Relaxed point defects in CaNi2Si (P63/mmc)

Each is one defect in a periodic cell, named by the atoms that it adds and removes. Nearby atoms may have rearranged, and its site needn't be the most stable one. Unless it was free, the lattice is the bulk crystal's, which may come from another functional.

One Ni vacancy (Ca14Ni27Si14), relaxed in LDA:
55
Lattice="3.908 0 -9.5675 1.954 10.1533 0 7.816 -6.7689 0" pbc="T T T"
Si 9.77 -3.384 -9.556
Si 11.725 -0.002 -9.556
Si 5.866 3.382 -9.565
Si 7.817 6.77 -9.563
Si 3.906 0 -9.545
Ni 7.816 -2.253 -9.187
Ni 11.726 -2.256 -9.175
Ni 5.866 1.129 -9.167
Ni 9.768 1.129 -9.174
Ni 7.819 4.511 -9.179
Ni 11.72 4.512 -9.177
Ni 5.862 7.895 -9.17
Ca 5.863 -1.128 -7.172
Ca 9.767 -1.125 -7.169
Ca 7.821 2.257 -7.165
Ca 11.72 2.254 -7.165
Ca 5.864 5.638 -7.173
Ca 9.772 5.644 -7.177
Ca 3.907 2.257 -7.07
Ni 7.786 -2.226 -5.179
Ni 9.771 1.128 -5.152
Ni 7.857 4.524 -5.183
Ni 5.852 7.856 -5.183
Ni 9.825 -5.604 -5.133
Ni 5.805 1.157 -5.138
Ni 3.913 4.448 -5.137
Si 9.742 -3.352 -4.889
Si 3.896 -0.041 -4.889
Si 5.905 3.394 -4.89
Si 5.862 -3.384 -4.768
Si 7.801 0.01 -4.733
Si 9.787 3.393 -4.734
Si 3.908 6.751 -4.734
Ni 7.847 -4.496 -4.396
Ni 5.833 -1.109 -4.391
Ni 9.777 -1.137 -4.385
Ni 7.805 2.256 -4.383
Ni 5.861 5.606 -4.391
Ni 3.913 9.036 -4.384
Ca 3.91 -2.252 -2.398
Ca 7.82 -2.265 -2.39
Ca 1.928 1.115 -2.372
Ca 5.885 1.117 -2.381
Ca 9.77 1.128 -2.375
Ca 3.905 4.536 -2.382
Ca 7.816 4.513 -2.391
Ni 1.951 -1.125 -0.381
Ni 5.864 -1.128 -0.384
Ni 3.907 2.256 -0.403
Ni 7.816 2.255 -0.377
Ni 1.956 5.639 -0.38
Ni 5.862 5.642 -0.388
Ni 7.817 -4.514 -0.342
Si 3.908 0.004 -0.008
Si 5.859 3.383 -0.009
